Relaxed structures from a DFT study of Ga on Co's site at the basal ⟨a⟩ edge dislocation in Co (P63/mmc)

They can include metastable forms and reference structures, such as a clean host or a free molecule. Learned potentials proposed many of the starting structures, and made any amorphous part.

The defect in the dipole's cell (Co743Ga, net moment 1232.1 μB), relaxed in RPBE with the first 506 atoms held:
744
Lattice="39.1538 0 0 0.0682 24.4975 2.1788 0 0 8.7151" pbc="T T T"
Co 9.427 5.296 0.511
Co 12.111 5.293 0.528
Co 4.012 5.225 0.642
Co 6.728 5.303 0.561
Co 14.832 5.261 0.603
Co 38.115 0.956 0.746
Co 1.569 1.085 0.725
Co 17.309 1.12 0.718
Co 4.181 1.202 0.7
Co 14.694 1.227 0.691
Co 6.795 1.272 0.68
Co 9.428 1.291 0.673
Co 12.07 1.279 0.676
Co 25.227 4.828 0.71
Co 27.77 4.785 0.712
Co 30.311 4.782 0.713
Co 32.853 4.818 0.712
Co 22.678 4.904 0.705
Co 35.397 4.888 0.71
Co 20.113 5.01 0.694
Co 37.952 4.985 0.704
Co 1.378 5.101 0.686
Co 17.511 5.135 0.667
Co 5.88 9.446 0.857
Co 10.704 9.447 0.927
Co 8.297 9.457 0.914
Co 13.114 9.45 0.887
Co 8.098 3.301 1.234
Co 10.758 3.294 1.22
Co 2.815 3.167 1.345
Co 16.056 3.208 1.316
Co 5.452 3.277 1.287
Co 13.414 3.287 1.257
Co 34.178 2.823 1.438
Co 21.295 2.939 1.408
Co 36.756 2.914 1.421
Co 0.197 3.033 1.391
Co 18.688 3.068 1.37
Co 26.546 6.84 1.409
Co 29.05 6.818 1.407
Co 31.555 6.834 1.409
Co 24.046 6.899 1.417
Co 34.058 6.886 1.416
Co 21.556 6.989 1.432
Co 36.555 6.968 1.428
Co 39.034 7.077 1.449
Co 33.972 10.98 1.388
Co 21.711 11.099 1.433
Co 36.426 11.074 1.426
Co 19.091 7.109 1.463
Co 2.326 7.209 1.496
Co 16.668 7.256 1.538
Co 19.27 11.233 1.478
Co 38.873 11.199 1.466
Co 2.159 11.333 1.507
Co 16.831 11.371 1.524
Co 38.774 15.333 1.453
Co 2.073 15.455 1.482
Co 4.541 15.55 1.504
Co 16.923 15.485 1.489
Co 7.018 15.61 1.521
Co 9.498 15.634 1.53
Co 11.977 15.621 1.527
Co 14.454 15.571 1.511
Co 4.726 7.351 1.606
Co 4.603 11.448 1.552
Co 7.053 11.51 1.598
Co 9.497 11.519 1.625
Co 11.937 11.513 1.614
Co 14.385 11.471 1.573
Co 7.105 7.394 1.748
Co 14.284 7.38 1.679
Co 9.499 7.357 1.81
Co 11.901 7.366 1.789
Co 8.084 5.301 2.708
Co 10.768 5.293 2.689
Co 13.466 5.29 2.739
Co 2.685 5.163 2.847
Co 16.184 5.202 2.819
Co 5.364 5.279 2.782
Co 24.104 8.946 2.848
Co 26.58 8.887 2.831
Co 29.059 8.865 2.824
Co 31.539 8.88 2.83
Co 34.017 8.931 2.846
Co 36.408 13.135 2.837
Co 36.815 0.895 2.934
Co 0.264 1.021 2.915
Co 2.875 1.147 2.892
Co 18.617 1.054 2.909
Co 5.487 1.244 2.867
Co 16.001 1.18 2.883
Co 8.109 1.286 2.854
Co 10.75 1.288 2.852
Co 13.384 1.26 2.861
Co 26.499 4.802 2.89
Co 29.041 4.779 2.891
Co 31.582 4.795 2.891
Co 34.124 4.849 2.89
Co 23.953 4.862 2.887
Co 36.673 4.933 2.886
Co 0.084 5.042 2.875
Co 21.398 4.954 2.88
Co 18.818 5.07 2.862
Co 21.639 9.041 2.872
Co 36.488 9.019 2.867
Co 38.945 9.135 2.894
Co 19.189 9.169 2.905
Co 2.234 9.27 2.934
Co 19.297 13.301 2.887
Co 38.848 13.268 2.879
Co 2.138 13.397 2.919
Co 16.854 13.429 2.932
Co 38.682 17.392 2.898
Co 2 17.507 2.923
Co 17 17.535 2.927
Co 4.494 17.596 2.936
Co 14.507 17.618 2.94
Co 6.996 17.656 2.944
Co 9.501 17.681 2.947
Co 12.005 17.668 2.946
Co 1.774 21.559 2.94
Co 17.234 21.588 2.938
Co 4.356 21.657 2.92
Co 6.929 21.723 2.91
Co 12.077 21.736 2.91
Co 14.652 21.68 2.919
Co 9.502 21.751 2.907
Co 16.754 9.315 2.956
Co 4.665 9.403 2.997
Co 14.325 9.43 3.032
Co 4.591 13.5 2.958
Co 14.402 13.522 2.971
Co 7.047 13.562 2.987
Co 9.499 13.581 2.998
Co 11.949 13.57 2.994
Co 38.328 21.434 2.974
Co 9.501 9.449 3.107
Co 7.091 9.462 3.068
Co 11.908 9.45 3.091
Co 6.774 3.299 3.437
Co 9.428 3.297 3.399
Co 12.088 3.293 3.412
Co 1.503 3.099 3.549
Co 17.375 3.14 3.523
Co 4.133 3.23 3.496
Co 14.736 3.26 3.465
Co 35.466 2.864 3.609
Co 19.995 3.001 3.57
Co 38.051 2.971 3.586
Co 27.798 6.824 3.586
Co 30.302 6.821 3.586
Co 22.799 6.94 3.602
Co 25.295 6.865 3.591
Co 32.807 6.855 3.591
Co 35.308 6.923 3.6
Co 20.319 7.046 3.622
Co 37.798 7.02 3.615
Co 1.109 7.141 3.646
Co 35.2 11.022 3.585
Co 37.65 11.134 3.625
Co 20.49 11.164 3.634
Co 37.553 15.265 3.612
Co 0.845 15.397 3.647
Co 3.142 19.59 3.646
Co 15.861 19.616 3.647
Co 5.689 19.667 3.643
Co 8.231 19.712 3.642
Co 10.772 19.718 3.642
Co 13.314 19.685 3.644
Co 36.955 23.383 3.635
Co 0.411 23.512 3.613
Co 18.601 23.545 3.607
Co 3.012 23.633 3.595
Co 5.606 23.722 3.579
Co 13.402 23.739 3.573
Co 15.998 23.662 3.589
Co 8.2 23.768 3.565
Co 10.802 23.773 3.561
Co 17.873 7.18 3.671
Co 3.531 7.281 3.721
Co 0.939 11.266 3.665
Co 18.051 11.304 3.68
Co 3.38 11.396 3.708
Co 15.61 11.429 3.727
Co 18.152 15.428 3.654
Co 3.305 15.506 3.672
Co 15.69 15.533 3.68
Co 5.779 15.585 3.692
Co 8.258 15.627 3.706
Co 10.738 15.632 3.709
Co 13.216 15.601 3.699
Co 0.583 19.487 3.654
Co 15.473 7.331 3.782
Co 5.828 11.487 3.755
Co 8.277 11.519 3.794
Co 10.717 11.517 3.803
Co 13.16 11.499 3.775
Co 5.916 7.396 3.861
Co 13.095 7.382 3.925
Co 8.299 7.373 3.97
Co 10.701 7.354 3.988
Co 6.728 5.302 4.919
Co 9.427 5.296 4.868
Co 12.111 5.294 4.886
Co 14.694 1.227 5.049
Co 6.795 1.272 5.037
Co 9.428 1.291 5.031
Co 12.07 1.279 5.034
Co 1.378 5.101 5.043
Co 17.511 5.135 5.024
Co 4.011 5.226 4.999
Co 14.831 5.261 4.96
Co 25.342 8.911 5.017
Co 27.82 8.871 5.004
Co 30.299 8.868 5.004
Co 32.779 8.901 5.016
Co 22.87 8.989 5.038
Co 35.254 8.971 5.035
Co 37.628 13.2 5.037
Co 38.115 0.956 5.104
Co 1.569 1.085 5.083
Co 17.309 1.12 5.075
Co 4.181 1.202 5.058
Co 25.227 4.828 5.067
Co 27.77 4.785 5.07
Co 30.311 4.782 5.07
Co 32.853 4.818 5.07
Co 22.678 4.904 5.063
Co 35.397 4.888 5.068
Co 20.113 5.01 5.052
Co 37.952 4.985 5.061
Co 20.412 9.102 5.065
Co 37.719 9.074 5.058
Co 1.014 9.201 5.09
Co 17.97 9.241 5.106
Co 3.45 9.34 5.14
Co 0.915 13.334 5.078
Co 18.077 13.368 5.088
Co 3.363 13.453 5.117
Co 15.628 13.481 5.131
Co 0.76 17.452 5.092
Co 3.245 17.555 5.109
Co 5.744 17.63 5.119
Co 13.257 17.647 5.123
Co 15.755 17.58 5.113
Co 8.248 17.673 5.125
Co 10.753 17.679 5.126
Co 0.477 21.499 5.134
Co 3.067 21.612 5.108
Co 15.941 21.639 5.106
Co 5.642 21.695 5.093
Co 8.215 21.742 5.087
Co 10.789 21.749 5.087
Co 13.364 21.713 5.092
Co 5.88 9.446 5.214
Co 15.539 9.382 5.171
Co 13.114 9.45 5.245
Co 5.819 13.536 5.153
Co 8.274 13.576 5.174
Co 10.724 13.579 5.176
Co 13.175 13.552 5.164
Co 10.704 9.447 5.285
Co 8.297 9.457 5.272
Co 5.452 3.278 5.645
Co 8.099 3.301 5.591
Co 10.759 3.294 5.577
Co 13.414 3.287 5.615
Co 0.197 3.033 5.748
Co 18.688 3.068 5.727
Co 2.815 3.167 5.703
Co 16.056 3.208 5.674
Co 33.972 10.98 5.746
Co 6.902 23.75 5.75
Co 9.5 23.775 5.739
Co 12.103 23.761 5.744
Co 34.178 2.823 5.795
Co 21.295 2.939 5.766
Co 36.756 2.914 5.778
Co 26.546 6.84 5.767
Co 29.05 6.818 5.765
Co 31.555 6.834 5.767
Co 24.046 6.899 5.774
Co 34.058 6.886 5.774
Co 21.556 6.989 5.789
Co 36.555 6.968 5.786
Co 19.091 7.109 5.82
Co 39.034 7.077 5.806
Co 21.711 11.099 5.791
Co 36.426 11.074 5.784
Co 19.27 11.233 5.835
Co 38.873 11.199 5.823
Co 38.774 15.333 5.81
Co 2.073 15.455 5.839
Co 16.923 15.485 5.847
Co 38.447 19.429 5.842
Co 1.865 19.542 5.828
Co 4.416 19.633 5.823
Co 17.138 19.57 5.829
Co 6.96 19.694 5.821
Co 9.501 19.72 5.82
Co 12.043 19.706 5.822
Co 14.587 19.655 5.824
Co 38.261 23.447 5.803
Co 1.712 23.575 5.783
Co 17.298 23.608 5.777
Co 4.309 23.683 5.766
Co 14.7 23.706 5.76
Co 2.326 7.209 5.854
Co 16.668 7.256 5.895
Co 2.159 11.333 5.865
Co 4.603 11.448 5.91
Co 16.831 11.371 5.882
Co 14.385 11.471 5.93
Co 4.541 15.55 5.861
Co 7.018 15.61 5.879
Co 9.498 15.634 5.888
Co 11.977 15.621 5.884
Co 14.454 15.571 5.869
Co 4.726 7.352 5.964
Co 14.284 7.38 6.036
Co 7.053 11.51 5.956
Co 9.497 11.519 5.982
Co 11.937 11.513 5.972
Co 7.105 7.393 6.106
Co 11.901 7.366 6.147
Co 9.498 7.357 6.167
Co 10.768 5.293 7.047
Co 5.364 5.28 7.14
Co 8.084 5.301 7.065
Co 13.467 5.29 7.097
Co 2.875 1.147 7.249
Co 5.487 1.244 7.225
Co 16.001 1.18 7.24
Co 8.109 1.286 7.211
Co 10.75 1.288 7.21
Co 13.385 1.26 7.218
Co 26.499 4.802 7.247
Co 29.041 4.779 7.249
Co 31.582 4.795 7.249
Co 34.124 4.849 7.248
Co 23.953 4.862 7.244
Co 36.673 4.933 7.244
Co 0.084 5.042 7.233
Co 21.398 4.954 7.237
Co 18.818 5.07 7.22
Co 2.685 5.163 7.205
Co 16.184 5.202 7.176
Co 24.104 8.946 7.205
Co 26.58 8.887 7.188
Co 29.059 8.865 7.181
Co 31.539 8.88 7.188
Co 34.017 8.931 7.204
Co 21.639 9.041 7.229
Co 36.488 9.019 7.225
Co 36.408 13.135 7.194
Co 19.297 13.3 7.245
Co 38.848 13.268 7.237
Co 36.815 0.895 7.292
Co 0.264 1.021 7.273
Co 18.617 1.054 7.266
Co 38.945 9.135 7.252
Co 19.189 9.169 7.262
Co 2.234 9.27 7.291
Co 16.754 9.314 7.314
Co 2.138 13.397 7.276
Co 16.854 13.429 7.289
Co 4.591 13.5 7.315
Co 14.402 13.522 7.328
Co 7.047 13.562 7.345
Co 38.682 17.392 7.256
Co 2 17.507 7.28
Co 17.001 17.535 7.285
Co 4.494 17.596 7.293
Co 14.507 17.618 7.297
Co 6.996 17.656 7.302
Co 9.501 17.681 7.305
Co 12.005 17.668 7.304
Co 38.328 21.434 7.332
Co 1.774 21.558 7.298
Co 17.234 21.588 7.296
Co 4.356 21.658 7.278
Co 6.929 21.723 7.268
Co 12.077 21.736 7.267
Co 14.652 21.68 7.276
Co 9.502 21.751 7.265
Co 4.665 9.403 7.354
Co 14.325 9.43 7.389
Co 7.091 9.461 7.426
Co 11.908 9.45 7.449
Co 9.499 13.581 7.356
Co 11.949 13.57 7.351
Co 9.501 9.449 7.464
Co 6.773 3.299 7.794
Co 9.428 3.296 7.756
Co 12.088 3.293 7.769
Co 14.736 3.26 7.823
Co 19.995 3.001 7.927
Co 38.051 2.971 7.944
Co 1.503 3.099 7.906
Co 17.375 3.14 7.881
Co 4.133 3.23 7.853
Co 27.798 6.824 7.944
Co 30.302 6.821 7.944
Co 25.295 6.865 7.948
Co 32.807 6.855 7.948
Co 35.2 11.022 7.943
Co 5.605 23.722 7.937
Co 13.402 23.739 7.93
Co 15.998 23.662 7.947
Co 8.2 23.768 7.922
Co 10.802 23.773 7.919
Co 35.466 2.864 7.967
Co 22.799 6.94 7.959
Co 35.308 6.923 7.958
Co 20.319 7.046 7.98
Co 37.798 7.02 7.973
Co 1.109 7.141 8.003
Co 17.873 7.18 8.028
Co 37.65 11.134 7.982
Co 20.49 11.164 7.992
Co 0.939 11.266 8.022
Co 18.051 11.304 8.037
Co 37.553 15.265 7.969
Co 0.845 15.397 8.005
Co 18.152 15.428 8.011
Co 3.305 15.506 8.03
Co 15.69 15.532 8.037
Co 5.779 15.585 8.049
Co 0.583 19.487 8.012
Co 3.142 19.59 8.003
Co 15.861 19.616 8.005
Co 5.689 19.667 8
Co 8.231 19.712 7.999
Co 10.772 19.718 8
Co 13.314 19.685 8.001
Co 36.955 23.383 7.993
Co 0.411 23.512 7.971
Co 18.601 23.545 7.965
Co 3.012 23.633 7.953
Co 3.531 7.281 8.078
Co 15.473 7.33 8.139
Co 3.38 11.396 8.066
Co 15.61 11.429 8.085
Co 5.828 11.487 8.112
Co 13.16 11.5 8.132
Co 8.258 15.627 8.063
Co 10.738 15.632 8.067
Co 13.216 15.601 8.056
Co 5.916 7.397 8.218
Co 8.276 11.519 8.152
Co 10.717 11.517 8.16
Co 8.298 7.372 8.327
Co 10.701 7.354 8.346
Co 13.095 7.382 8.282
Co 25.342 8.911 9.374
Co 27.82 8.871 9.362
Co 30.299 8.868 9.361
Co 32.779 8.901 9.373
Co 22.87 8.989 9.395
Co 35.254 8.971 9.392
Co 20.412 9.102 9.423
Co 37.719 9.074 9.416
Co 1.014 9.201 9.448
Co 37.628 13.2 9.395
Co 0.915 13.334 9.435
Co 18.077 13.368 9.446
Co 0.76 17.452 9.449
Co 5.642 21.695 9.45
Co 8.215 21.742 9.444
Co 10.789 21.749 9.444
Co 13.364 21.713 9.449
Co 17.97 9.241 9.464
Co 3.45 9.34 9.498
Co 15.539 9.382 9.529
Co 3.363 13.453 9.475
Co 5.819 13.536 9.511
Co 15.628 13.481 9.489
Co 8.274 13.576 9.531
Co 10.724 13.579 9.534
Co 13.175 13.551 9.521
Co 3.245 17.555 9.466
Co 5.744 17.63 9.477
Co 13.257 17.647 9.48
Co 15.755 17.58 9.471
Co 8.248 17.673 9.482
Co 10.753 17.679 9.484
Co 0.477 21.499 9.492
Co 3.066 21.612 9.465
Co 15.941 21.639 9.463
Co 1.712 23.575 10.14
Co 17.298 23.608 10.134
Co 4.309 23.683 10.124
Co 6.902 23.75 10.108
Co 14.7 23.706 10.117
Co 9.5 23.776 10.097
Co 12.103 23.761 10.102
Co 38.447 19.429 10.2
Co 1.865 19.542 10.185
Co 4.416 19.632 10.18
Co 17.138 19.57 10.187
Co 6.96 19.694 10.178
Co 9.501 19.72 10.178
Co 12.043 19.706 10.179
Co 14.587 19.655 10.181
Co 38.261 23.447 10.16
Co 19.922 0.989 0.74
Co 27.722 0.727 0.788
Co 30.323 0.726 0.791
Co 25.126 0.777 0.775
Co 32.923 0.763 0.779
Co 35.516 0.841 0.763
Co 22.528 0.866 0.758
Co 33.906 15.071 1.342
Co 29.03 2.746 1.447
Co 23.881 2.839 1.43
Co 26.457 2.772 1.442
Co 31.604 2.765 1.445
Co 26.615 10.934 1.366
Co 29.066 10.915 1.358
Co 31.517 10.928 1.365
Co 24.16 10.995 1.394
Co 24.249 15.096 1.351
Co 21.819 15.226 1.417
Co 36.335 15.195 1.409
Co 19.379 15.365 1.459
Co 26.683 17.069 2.614
Co 29.103 17.098 2.567
Co 31.488 17.113 2.593
Co 29.073 12.971 2.734
Co 31.514 12.979 2.749
Co 24.31 17.145 2.74
Co 33.864 17.118 2.716
Co 24.179 13.046 2.797
Co 26.63 12.98 2.755
Co 33.964 13.029 2.792
Co 21.737 13.163 2.843
Co 21.915 17.286 2.85
Co 36.25 17.255 2.839
Co 23.826 0.815 2.944
Co 34.219 0.797 2.949
Co 21.226 0.924 2.928
Co 19.476 17.422 2.903
Co 26.424 0.745 2.961
Co 29.022 0.72 2.971
Co 31.625 0.738 2.964
Co 22.446 21.332 3.008
Co 35.705 21.301 3.021
Co 19.827 21.467 2.964
Co 25.085 21.218 3.066
Co 27.744 21.219 3.121
Co 30.417 21.195 3.124
Co 33.067 21.208 3.077
Co 27.876 15.029 3.445
Co 30.282 15.041 3.436
Co 27.841 10.92 3.539
Co 30.292 10.916 3.538
Co 25.461 15.049 3.49
Co 32.694 15.039 3.486
Co 25.169 2.801 3.616
Co 27.743 2.754 3.624
Co 30.317 2.75 3.625
Co 32.891 2.79 3.621
Co 22.59 2.886 3.599
Co 32.745 10.948 3.553
Co 22.935 11.043 3.592
Co 25.387 10.959 3.557
Co 35.122 15.126 3.558
Co 23.033 15.154 3.566
Co 20.6 15.297 3.619
Co 21.208 23.415 3.626
Co 34.498 19.245 3.73
Co 23.627 19.271 3.72
Co 20.996 19.399 3.671
Co 37.149 19.368 3.677
Co 18.416 19.517 3.654
Co 26.444 23.219 3.673
Co 29.082 23.2 3.679
Co 31.724 23.219 3.674
Co 23.825 23.296 3.65
Co 34.344 23.276 3.659
Co 26.327 19.18 3.825
Co 31.786 19.192 3.818
Co 29.119 19.188 3.874
Co 27.887 17.128 4.742
Co 30.294 17.116 4.745
Co 25.498 17.081 4.846
Co 32.675 17.097 4.823
Co 27.852 12.972 4.921
Co 30.292 12.973 4.916
Co 32.738 12.997 4.948
Co 25.405 13.008 4.954
Co 22.957 13.098 5
Co 35.187 13.075 4.994
Co 20.518 13.232 5.045
Co 23.118 17.213 4.982
Co 35.051 17.183 4.966
Co 27.723 0.727 5.148
Co 30.325 0.724 5.148
Co 25.124 0.775 5.131
Co 32.924 0.763 5.135
Co 35.517 0.842 5.12
Co 22.526 0.866 5.114
Co 19.921 0.99 5.097
Co 37.46 17.325 5.054
Co 20.702 17.357 5.061
Co 18.242 17.481 5.096
Co 18.527 21.531 5.128
Co 34.388 21.244 5.226
Co 23.767 21.265 5.213
Co 21.132 21.4 5.162
Co 37.02 21.368 5.174
Co 26.414 21.199 5.281
Co 29.075 21.201 5.314
Co 31.741 21.195 5.282
Co 26.672 15.036 5.642
Co 29.079 15.041 5.611
Co 31.486 15.033 5.637
Co 26.614 10.934 5.724
Co 29.067 10.915 5.715
Co 31.518 10.928 5.723
Co 24.246 15.088 5.711
Co 33.907 15.071 5.7
Co 29.031 2.746 5.804
Co 23.88 2.839 5.787
Co 26.456 2.772 5.799
Co 31.604 2.765 5.802
Co 24.161 10.996 5.752
Co 21.818 15.225 5.775
Co 36.337 15.194 5.767
Co 19.378 15.365 5.817
Co 19.702 19.459 5.839
Co 33.037 23.24 5.845
Co 25.131 23.256 5.838
Co 35.649 23.325 5.825
Co 22.516 23.351 5.815
Co 19.903 23.481 5.795
Co 25.004 19.211 5.934
Co 33.141 19.206 5.95
Co 22.305 19.336 5.867
Co 35.836 19.307 5.877
Co 27.76 23.208 5.86
Co 30.406 23.209 5.853
Co 27.723 19.2 6.002
Co 30.41 19.195 6.011
Co 29.081 17.136 6.902
Co 31.477 17.112 6.947
Co 26.694 17.118 6.952
Co 26.628 12.983 7.113
Co 29.073 12.973 7.092
Co 31.514 12.98 7.108
Co 33.964 13.029 7.149
Co 24.313 17.14 7.093
Co 33.856 17.122 7.074
Co 24.18 13.047 7.157
Co 21.737 13.163 7.201
Co 21.917 17.287 7.208
Co 36.248 17.255 7.197
Co 26.422 0.745 7.318
Co 29.024 0.721 7.327
Co 31.626 0.74 7.321
Co 23.825 0.817 7.302
Co 34.22 0.798 7.307
Co 21.225 0.925 7.285
Co 19.477 17.422 7.261
Co 19.826 21.467 7.321
Co 25.069 21.228 7.415
Co 33.073 21.213 7.432
Co 22.44 21.335 7.362
Co 35.706 21.302 7.378
Co 27.745 21.189 7.49
Co 30.43 21.201 7.473
Co 27.875 15.039 7.794
Co 30.282 15.044 7.798
Co 32.694 15.04 7.843
Co 27.841 10.919 7.895
Co 30.291 10.917 7.895
Co 32.745 10.948 7.911
Co 22.935 11.043 7.95
Co 25.388 10.959 7.914
Co 25.461 15.055 7.853
Co 35.121 15.127 7.915
Co 23.032 15.154 7.924
Co 25.169 2.801 7.974
Co 27.743 2.753 7.981
Co 30.317 2.75 7.983
Co 32.891 2.79 7.979
Co 22.589 2.886 7.957
Co 20.6 15.296 7.977
Co 20.996 19.399 8.03
Co 37.149 19.368 8.035
Co 18.416 19.517 8.011
Co 26.437 23.221 8.025
Co 29.088 23.2 8.033
Co 31.728 23.222 8.03
Co 23.819 23.301 8.007
Co 34.344 23.277 8.016
Co 21.207 23.416 7.984
Co 26.3 19.206 8.111
Co 34.499 19.247 8.089
Co 23.619 19.272 8.063
Co 29.123 19.206 8.162
Co 31.794 19.196 8.154
Co 27.886 17.07 9.09
Co 30.281 17.142 9.099
Co 25.508 17.116 9.2
Co 32.667 17.095 9.179
Co 25.402 13.006 9.311
Co 27.852 12.972 9.276
Co 30.294 12.971 9.272
Co 32.738 12.999 9.306
Co 23.12 17.212 9.338
Co 35.047 17.184 9.322
Co 22.957 13.101 9.358
Co 35.187 13.075 9.351
Co 20.518 13.232 9.402
Co 37.459 17.325 9.411
Co 20.704 17.357 9.418
Co 18.242 17.481 9.453
Co 21.131 21.401 9.52
Co 37.02 21.367 9.532
Co 18.526 21.531 9.485
Co 26.381 21.238 9.618
Co 31.756 21.203 9.633
Co 34.387 21.243 9.585
Co 23.753 21.276 9.565
Co 29.11 21.23 9.655
Co 26.67 15.025 9.997
Co 29.078 15.033 9.968
Co 31.483 15.037 9.993
Co 22.307 19.337 10.226
Co 35.836 19.306 10.235
Co 19.701 19.459 10.197
Co 27.76 23.209 10.208
Co 30.413 23.206 10.214
Co 33.039 23.244 10.206
Co 25.125 23.253 10.199
Co 35.65 23.325 10.183
Co 22.512 23.355 10.175
Co 19.902 23.481 10.153
Co 24.92 19.218 10.278
Ga 27.72 19.19 10.348
Co 33.13 19.201 10.312
Co 30.499 19.2 10.366
